Relaxed structures from a DFT study of HCl adsorbed on bare NiO(100)

They can include metastable forms and reference structures, such as a clean host or a free molecule. Learned potentials proposed many of the starting structures, and made any amorphous part.

A slab (ClHNi48O48), relaxed in r2SCAN+rVV10 with the first 32 atoms held:
98
Lattice="11.7369 0 0 0 11.7369 0 0 0 21" pbc="T T F"
O 1.479 1.464 5
O 4.413 1.464 5
O 7.348 1.464 5
O 10.282 1.464 5
Ni 0.016 2.931 5.016
Ni 2.951 2.931 5.016
Ni 5.885 2.931 5.016
Ni 8.819 2.931 5.016
O 1.479 4.398 5
O 4.413 4.398 5
O 7.348 4.398 5
O 10.282 4.398 5
Ni 0.016 5.865 5.016
Ni 2.951 5.865 5.016
Ni 5.885 5.865 5.016
Ni 8.819 5.865 5.016
O 1.479 7.332 5
O 4.413 7.332 5
O 7.348 7.332 5
O 10.282 7.332 5
Ni 0.016 8.799 5.016
Ni 2.951 8.799 5.016
Ni 5.885 8.799 5.016
Ni 8.819 8.799 5.016
O 1.479 10.266 5
O 4.413 10.266 5
O 7.348 10.266 5
O 10.282 10.266 5
Ni 0.016 11.733 5.016
Ni 2.951 11.733 5.016
Ni 5.885 11.733 5.016
Ni 8.819 11.733 5.016
Ni 10.275 4.385 7.037
Ni 1.462 1.464 7.056
Ni 4.396 1.464 7.058
Ni 7.33 1.462 7.053
Ni 10.272 1.465 7.058
O 2.935 2.93 7.058
O 5.866 2.932 7.056
O 11.718 2.942 7.09
O 8.81 2.956 7.071
Ni 1.461 4.393 7.059
Ni 4.394 4.398 7.056
Ni 7.327 4.4 7.063
O 8.819 5.844 7.078
O 2.932 5.873 7.052
O 5.867 5.868 7.059
O 11.708 5.852 7.073
Ni 1.465 7.335 7.052
Ni 4.397 7.335 7.058
Ni 7.329 7.335 7.055
Ni 10.264 7.334 7.065
O 2.93 8.799 7.057
O 5.865 8.799 7.056
O 8.796 8.796 7.059
O 11.732 8.797 7.056
Ni 1.464 10.268 7.058
Ni 4.398 10.266 7.056
Ni 7.33 10.267 7.058
Ni 10.266 10.269 7.056
O 2.935 11.729 7.053
O 5.865 11.734 7.056
O 8.79 11.731 7.052
O 11.734 11.728 7.057
Ni 11.713 0.001 9.106
O 1.486 1.425 9.083
O 4.385 1.464 9.113
O 7.302 1.457 9.105
O 10.219 1.452 9.072
Ni 2.909 2.932 9.107
Ni 5.83 2.931 9.102
Ni 8.729 2.883 9.105
O 1.466 4.43 9.075
O 4.38 4.397 9.111
O 7.3 4.397 9.12
Ni 0.031 5.916 9.112
Ni 2.918 5.867 9.098
Ni 5.825 5.866 9.103
Ni 8.708 5.933 9.123
O 1.455 7.348 9.104
O 4.381 7.338 9.116
O 10.253 7.345 9.122
O 7.298 7.352 9.111
Ni 2.913 8.806 9.102
Ni 5.837 8.809 9.103
Ni 8.78 8.82 9.104
Ni 11.714 8.816 9.102
O 1.448 10.264 9.113
O 4.384 10.266 9.113
O 7.312 10.268 9.116
O 10.252 10.269 9.111
Ni 2.919 11.727 9.101
Ni 5.84 11.732 9.102
Ni 8.782 11.73 9.099
Ni 0.065 2.859 9.252
O 10.15 4.5 9.321
H 10.388 4.259 10.264
Cl 11.501 3.163 11.505

A slab (ClHNi48O48), relaxed in r2SCAN+rVV10 with the first 32 atoms held:
98
Lattice="11.7369 0 0 0 11.7369 0 0 0 21" pbc="T T F"
O 1.479 1.464 5
O 4.413 1.464 5
O 7.348 1.464 5
O 10.282 1.464 5
Ni 0.016 2.931 5.016
Ni 2.951 2.931 5.016
Ni 5.885 2.931 5.016
Ni 8.819 2.931 5.016
O 1.479 4.398 5
O 4.413 4.398 5
O 7.348 4.398 5
O 10.282 4.398 5
Ni 0.016 5.865 5.016
Ni 2.951 5.865 5.016
Ni 5.885 5.865 5.016
Ni 8.819 5.865 5.016
O 1.479 7.332 5
O 4.413 7.332 5
O 7.348 7.332 5
O 10.282 7.332 5
Ni 0.016 8.799 5.016
Ni 2.951 8.799 5.016
Ni 5.885 8.799 5.016
Ni 8.819 8.799 5.016
O 1.479 10.266 5
O 4.413 10.266 5
O 7.348 10.266 5
O 10.282 10.266 5
Ni 0.016 11.733 5.016
Ni 2.951 11.733 5.016
Ni 5.885 11.733 5.016
Ni 8.819 11.733 5.016
Ni 10.247 1.476 7.035
O 8.823 0.009 7.072
O 11.712 0.018 7.08
Ni 1.466 1.462 7.065
Ni 4.401 1.463 7.056
Ni 7.331 1.468 7.056
O 2.928 2.929 7.057
O 5.858 2.932 7.057
O 8.806 2.919 7.09
O 11.719 2.905 7.074
Ni 1.466 4.399 7.052
Ni 4.4 4.398 7.058
Ni 7.333 4.398 7.055
Ni 10.26 4.395 7.061
O 0.004 5.866 7.052
O 2.93 5.864 7.056
O 5.86 5.87 7.052
O 8.799 5.87 7.058
Ni 1.466 7.331 7.058
Ni 4.398 7.332 7.056
Ni 7.333 7.33 7.058
Ni 10.267 7.329 7.057
O -0.001 8.802 7.059
O 2.93 8.8 7.056
O 5.866 8.799 7.056
O 8.801 8.802 7.057
Ni 1.466 10.264 7.053
Ni 4.399 10.264 7.058
Ni 7.331 10.263 7.053
Ni 10.269 10.264 7.065
O 2.928 11.73 7.059
O 5.862 11.724 7.052
O 7.302 1.431 9.071
O 1.466 1.464 9.124
O 4.387 1.464 9.111
Ni 2.931 2.93 9.103
Ni 5.854 2.929 9.107
Ni 0.034 2.978 9.111
O 1.465 4.404 9.104
O 4.382 4.397 9.113
O 7.282 4.437 9.082
O 10.285 4.41 9.077
Ni 2.92 5.866 9.102
Ni 5.841 5.87 9.101
Ni 8.783 5.862 9.107
Ni 11.716 5.869 9.098
O 1.454 7.33 9.116
O 4.382 7.333 9.113
O 7.318 7.334 9.113
O 10.251 7.329 9.111
Ni 2.922 8.789 9.103
Ni 5.845 8.792 9.102
Ni 8.782 8.782 9.104
Ni 11.716 8.779 9.103
O 1.468 10.246 9.11
O 7.312 10.25 9.105
O 4.385 10.261 9.116
O 10.251 10.254 9.122
Ni 0.053 11.664 9.128
Ni 2.934 11.732 9.104
Ni 5.842 11.733 9.099
Ni 8.729 11.683 9.106
O 10.354 1.364 9.324
Ni 8.707 3.003 9.254
H 10.115 1.599 10.269
Cl 9.006 2.696 11.51

A slab (ClHNi48O48), relaxed in r2SCAN+rVV10 with the first 32 atoms held:
98
Lattice="11.7369 0 0 0 11.7369 0 0 0 21" pbc="T T F"
O 1.479 1.464 5
O 4.413 1.464 5
O 7.348 1.464 5
O 10.282 1.464 5
Ni 0.016 2.931 5.016
Ni 2.951 2.931 5.016
Ni 5.885 2.931 5.016
Ni 8.819 2.931 5.016
O 1.479 4.398 5
O 4.413 4.398 5
O 7.348 4.398 5
O 10.282 4.398 5
Ni 0.016 5.865 5.016
Ni 2.951 5.865 5.016
Ni 5.885 5.865 5.016
Ni 8.819 5.865 5.016
O 1.479 7.332 5
O 4.413 7.332 5
O 7.348 7.332 5
O 10.282 7.332 5
Ni 0.016 8.799 5.016
Ni 2.951 8.799 5.016
Ni 5.885 8.799 5.016
Ni 8.819 8.799 5.016
O 1.479 10.266 5
O 4.413 10.266 5
O 7.348 10.266 5
O 10.282 10.266 5
Ni 0.016 11.733 5.016
Ni 2.951 11.733 5.016
Ni 5.885 11.733 5.016
Ni 8.819 11.733 5.016
Ni 1.444 1.476 7.036
O 0.02 0.009 7.071
O 2.909 0.018 7.08
Ni 4.401 1.462 7.065
Ni 7.335 1.463 7.056
Ni 10.265 1.468 7.055
O 0.003 2.919 7.09
O 2.916 2.905 7.073
O 5.862 2.929 7.057
O 8.793 2.932 7.057
Ni 1.458 4.395 7.06
Ni 4.4 4.399 7.052
Ni 7.334 4.398 7.058
Ni 10.267 4.398 7.054
O 2.938 5.866 7.052
O 5.865 5.864 7.056
O 8.794 5.87 7.053
O 11.732 5.87 7.058
Ni 1.464 7.329 7.056
Ni 4.401 7.331 7.058
Ni 7.333 7.332 7.056
Ni 10.267 7.33 7.058
O 2.934 8.802 7.059
O 5.864 8.8 7.056
O 8.8 8.799 7.056
O 11.735 8.802 7.057
Ni 1.466 10.264 7.065
Ni 4.4 10.263 7.053
Ni 7.333 10.264 7.058
Ni 10.265 10.263 7.053
O 5.862 11.73 7.059
O 8.796 11.724 7.052
O 10.236 1.431 9.07
O 4.401 1.464 9.124
O 7.321 1.464 9.111
Ni 5.866 2.93 9.103
Ni 8.789 2.929 9.107
Ni 2.968 2.978 9.111
O 1.483 4.41 9.076
O 4.399 4.404 9.104
O 7.316 4.397 9.113
O 10.216 4.437 9.082
Ni 2.913 5.869 9.098
Ni 5.854 5.866 9.102
Ni 8.776 5.87 9.102
Ni 11.717 5.861 9.107
O 1.448 7.329 9.111
O 4.388 7.33 9.116
O 7.317 7.333 9.113
O 10.252 7.335 9.113
Ni 2.913 8.778 9.103
Ni 5.856 8.789 9.103
Ni 8.779 8.793 9.102
Ni 11.716 8.782 9.103
O 4.403 10.246 9.11
O 10.246 10.25 9.105
O 1.448 10.254 9.122
O 7.319 10.261 9.116
Ni 2.987 11.664 9.128
Ni 5.869 11.732 9.104
Ni 8.777 11.733 9.099
Ni 11.664 11.683 9.106
O 1.552 1.363 9.322
Ni 11.641 3.003 9.252
H 1.313 1.599 10.267
Cl 0.204 2.696 11.506

A slab (ClHNi48O48), relaxed in r2SCAN+rVV10 with the first 32 atoms held:
98
Lattice="11.7369 0 0 0 11.7369 0 0 0 21" pbc="T T F"
O 1.479 1.464 5
O 4.413 1.464 5
O 7.348 1.464 5
O 10.282 1.464 5
Ni 0.016 2.931 5.016
Ni 2.951 2.931 5.016
Ni 5.885 2.931 5.016
Ni 8.819 2.931 5.016
O 1.479 4.398 5
O 4.413 4.398 5
O 7.348 4.398 5
O 10.282 4.398 5
Ni 0.016 5.865 5.016
Ni 2.951 5.865 5.016
Ni 5.885 5.865 5.016
Ni 8.819 5.865 5.016
O 1.479 7.332 5
O 4.413 7.332 5
O 7.348 7.332 5
O 10.282 7.332 5
Ni 0.016 8.799 5.016
Ni 2.951 8.799 5.016
Ni 5.885 8.799 5.016
Ni 8.819 8.799 5.016
O 1.479 10.266 5
O 4.413 10.266 5
O 7.348 10.266 5
O 10.282 10.266 5
Ni 0.016 11.733 5.016
Ni 2.951 11.733 5.016
Ni 5.885 11.733 5.016
Ni 8.819 11.733 5.016
Ni 10.246 7.345 7.035
O 5.86 0.002 7.052
O 8.798 0.002 7.058
Ni 1.466 1.463 7.058
Ni 4.398 1.463 7.055
Ni 7.333 1.462 7.058
Ni 10.267 1.461 7.056
O -0.001 2.933 7.059
O 2.93 2.931 7.056
O 5.866 2.931 7.056
O 8.8 2.934 7.057
Ni 1.466 4.395 7.053
Ni 4.399 4.395 7.058
Ni 7.33 4.395 7.053
Ni 10.269 4.396 7.065
O 2.928 5.862 7.059
O 5.862 5.856 7.052
O 8.823 5.878 7.072
O 11.712 5.887 7.08
Ni 1.466 7.33 7.065
Ni 4.401 7.332 7.056
Ni 7.33 7.337 7.056
O 2.928 8.798 7.057
O 5.858 8.801 7.057
O 8.805 8.788 7.09
O 11.719 8.774 7.073
Ni 1.466 10.267 7.052
Ni 4.4 10.267 7.058
Ni 7.333 10.267 7.054
Ni 10.26 10.264 7.061
O 0.004 11.735 7.052
O 2.93 11.732 7.056
Ni 5.841 0.002 9.101
Ni 11.716 0.001 9.098
O 1.454 1.461 9.115
O 4.382 1.464 9.113
O 7.317 1.466 9.113
O 10.251 1.46 9.111
Ni 2.922 2.921 9.103
Ni 5.845 2.924 9.102
Ni 8.782 2.914 9.103
Ni 11.716 2.91 9.103
O 1.468 4.378 9.111
O 4.385 4.393 9.116
O 7.311 4.381 9.105
O 10.251 4.385 9.122
Ni 0.052 5.796 9.128
Ni 8.729 5.815 9.106
Ni 2.934 5.864 9.104
Ni 5.842 5.864 9.099
O 1.466 7.333 9.124
O 4.387 7.333 9.111
O 7.302 7.3 9.07
Ni 0.034 8.847 9.111
Ni 2.931 8.799 9.103
Ni 5.854 8.798 9.107
O 1.465 10.273 9.104
O 4.382 10.266 9.113
O 7.281 10.306 9.082
O 10.285 10.278 9.076
Ni 2.919 11.735 9.102
Ni 8.782 11.73 9.107
O 10.354 7.232 9.323
Ni 8.706 8.871 9.252
H 10.114 7.468 10.268
Cl 9.005 8.567 11.507

A slab (ClHNi48O48), relaxed in r2SCAN+rVV10 with the first 32 atoms held:
98
Lattice="11.7369 0 0 0 11.7369 0 0 0 21" pbc="T T F"
O 1.479 1.464 5
O 4.413 1.464 5
O 7.348 1.464 5
O 10.282 1.464 5
Ni 0.016 2.931 5.016
Ni 2.951 2.931 5.016
Ni 5.885 2.931 5.016
Ni 8.819 2.931 5.016
O 1.479 4.398 5
O 4.413 4.398 5
O 7.348 4.398 5
O 10.282 4.398 5
Ni 0.016 5.865 5.016
Ni 2.951 5.865 5.016
Ni 5.885 5.865 5.016
Ni 8.819 5.865 5.016
O 1.479 7.332 5
O 4.413 7.332 5
O 7.348 7.332 5
O 10.282 7.332 5
Ni 0.016 8.799 5.016
Ni 2.951 8.799 5.016
Ni 5.885 8.799 5.016
Ni 8.819 8.799 5.016
O 1.479 10.266 5
O 4.413 10.266 5
O 7.348 10.266 5
O 10.282 10.266 5
Ni 0.016 11.733 5.016
Ni 2.951 11.733 5.016
Ni 5.885 11.733 5.016
Ni 8.819 11.733 5.016
Ni 4.378 10.279 7.035
Ni 1.464 1.464 7.054
Ni 4.392 1.461 7.061
Ni 7.335 1.464 7.052
Ni 10.268 1.464 7.058
O 2.93 2.936 7.058
O 5.872 2.932 7.052
O 8.799 2.93 7.056
O 11.728 2.936 7.052
Ni 1.464 4.396 7.058
Ni 4.399 4.395 7.056
Ni 7.335 4.397 7.058
Ni 10.267 4.397 7.056
O 2.932 5.868 7.057
O 5.868 5.867 7.059
O 8.798 5.865 7.056
O 11.734 5.865 7.056
Ni 1.462 7.329 7.053
Ni 4.401 7.33 7.065
Ni 7.335 7.329 7.053
Ni 10.267 7.329 7.058
O 2.954 8.812 7.071
O 5.844 8.821 7.08
O 8.796 8.796 7.059
O 11.73 8.79 7.052
Ni 1.462 10.271 7.055
Ni 7.335 10.264 7.065
Ni 10.269 10.266 7.056
O 2.937 11.722 7.09
O 5.85 11.708 7.073
O 8.796 11.732 7.057
O 11.727 11.735 7.057
Ni 5.902 0.044 9.111
O 1.413 1.502 9.082
O 4.416 1.475 9.076
O 7.333 1.47 9.104
O 10.25 1.463 9.113
Ni 2.914 2.927 9.107
Ni 5.847 2.935 9.098
Ni 8.788 2.932 9.102
Ni 11.71 2.936 9.101
O 1.449 4.4 9.113
O 4.382 4.395 9.111
O 7.322 4.396 9.116
O 10.251 4.398 9.113
Ni 2.913 5.848 9.103
Ni 5.847 5.844 9.103
Ni 8.79 5.855 9.103
Ni 11.713 5.858 9.102
O 1.443 7.315 9.105
O 4.382 7.319 9.121
O 7.337 7.312 9.11
O 10.254 7.327 9.116
Ni 2.861 8.749 9.105
Ni 5.921 8.73 9.128
Ni 8.803 8.798 9.104
Ni 11.711 8.799 9.099
O 1.433 10.234 9.071
O 7.335 10.267 9.124
O 10.256 10.267 9.111
Ni 8.8 11.733 9.103
Ni 11.723 11.732 9.106
Ni 2.839 0.067 9.252
O 4.487 10.165 9.323
H 4.249 10.399 10.268
Cl 3.141 11.493 11.509

A slab (ClHNi48O48), relaxed in r2SCAN+rVV10 with the first 32 atoms held:
98
Lattice="11.7369 0 0 0 11.7369 0 0 0 21" pbc="T T F"
O 1.479 1.464 5
O 4.413 1.464 5
O 7.348 1.464 5
O 10.282 1.464 5
Ni 0.016 2.931 5.016
Ni 2.951 2.931 5.016
Ni 5.885 2.931 5.016
Ni 8.819 2.931 5.016
O 1.479 4.398 5
O 4.413 4.398 5
O 7.348 4.398 5
O 10.282 4.398 5
Ni 0.016 5.865 5.016
Ni 2.951 5.865 5.016
Ni 5.885 5.865 5.016
Ni 8.819 5.865 5.016
O 1.479 7.332 5
O 4.413 7.332 5
O 7.348 7.332 5
O 10.282 7.332 5
Ni 0.016 8.799 5.016
Ni 2.951 8.799 5.016
Ni 5.885 8.799 5.016
Ni 8.819 8.799 5.016
O 1.479 10.266 5
O 4.413 10.266 5
O 7.348 10.266 5
O 10.282 10.266 5
Ni 0.016 11.733 5.016
Ni 2.951 11.733 5.016
Ni 5.885 11.733 5.016
Ni 8.819 11.733 5.016
Ni 10.275 10.28 7.038
Ni 1.462 1.463 7.056
Ni 4.396 1.464 7.058
Ni 7.33 1.465 7.053
Ni 10.272 1.462 7.058
O 2.935 2.935 7.053
O 5.865 2.93 7.056
O 8.79 2.933 7.052
O 11.734 2.936 7.057
Ni 1.464 4.396 7.058
Ni 4.398 4.397 7.056
Ni 7.33 4.397 7.058
Ni 10.266 4.395 7.056
O 2.93 5.865 7.057
O 5.865 5.865 7.056
O 8.796 5.868 7.059
O 11.732 5.867 7.056
Ni 1.464 7.329 7.052
Ni 4.397 7.329 7.058
Ni 7.329 7.329 7.055
Ni 10.264 7.33 7.065
O 2.932 8.791 7.052
O 5.867 8.796 7.059
O 8.818 8.82 7.077
O 11.708 8.812 7.073
Ni 1.461 10.271 7.059
Ni 4.394 10.266 7.056
Ni 7.327 10.264 7.063
O 2.934 11.734 7.058
O 5.866 11.733 7.056
O 8.81 11.708 7.07
O 11.719 11.722 7.089
Ni 8.728 0.043 9.104
O 1.486 1.502 9.084
O 4.385 1.463 9.113
O 7.302 1.47 9.105
O 10.219 1.474 9.072
Ni 2.919 2.937 9.101
Ni 5.84 2.932 9.102
Ni 8.782 2.934 9.099
Ni 11.713 2.926 9.106
O 1.448 4.399 9.113
O 4.383 4.398 9.113
O 7.312 4.395 9.116
O 10.252 4.394 9.111
Ni 8.78 5.843 9.104
Ni 11.713 5.848 9.102
Ni 2.913 5.858 9.102
Ni 5.837 5.855 9.103
O 1.455 7.316 9.104
O 4.38 7.326 9.116
O 7.298 7.311 9.111
O 10.253 7.318 9.122
Ni 0.029 8.748 9.111
Ni 8.707 8.73 9.122
Ni 2.917 8.797 9.098
Ni 5.825 8.797 9.103
O 1.465 10.234 9.075
O 4.379 10.267 9.111
O 7.299 10.267 9.12
Ni 2.909 11.732 9.107
Ni 5.829 11.733 9.102
Ni 0.066 0.068 9.252
O 10.148 10.162 9.32
H 10.388 10.406 10.263
Cl 11.495 11.496 11.508
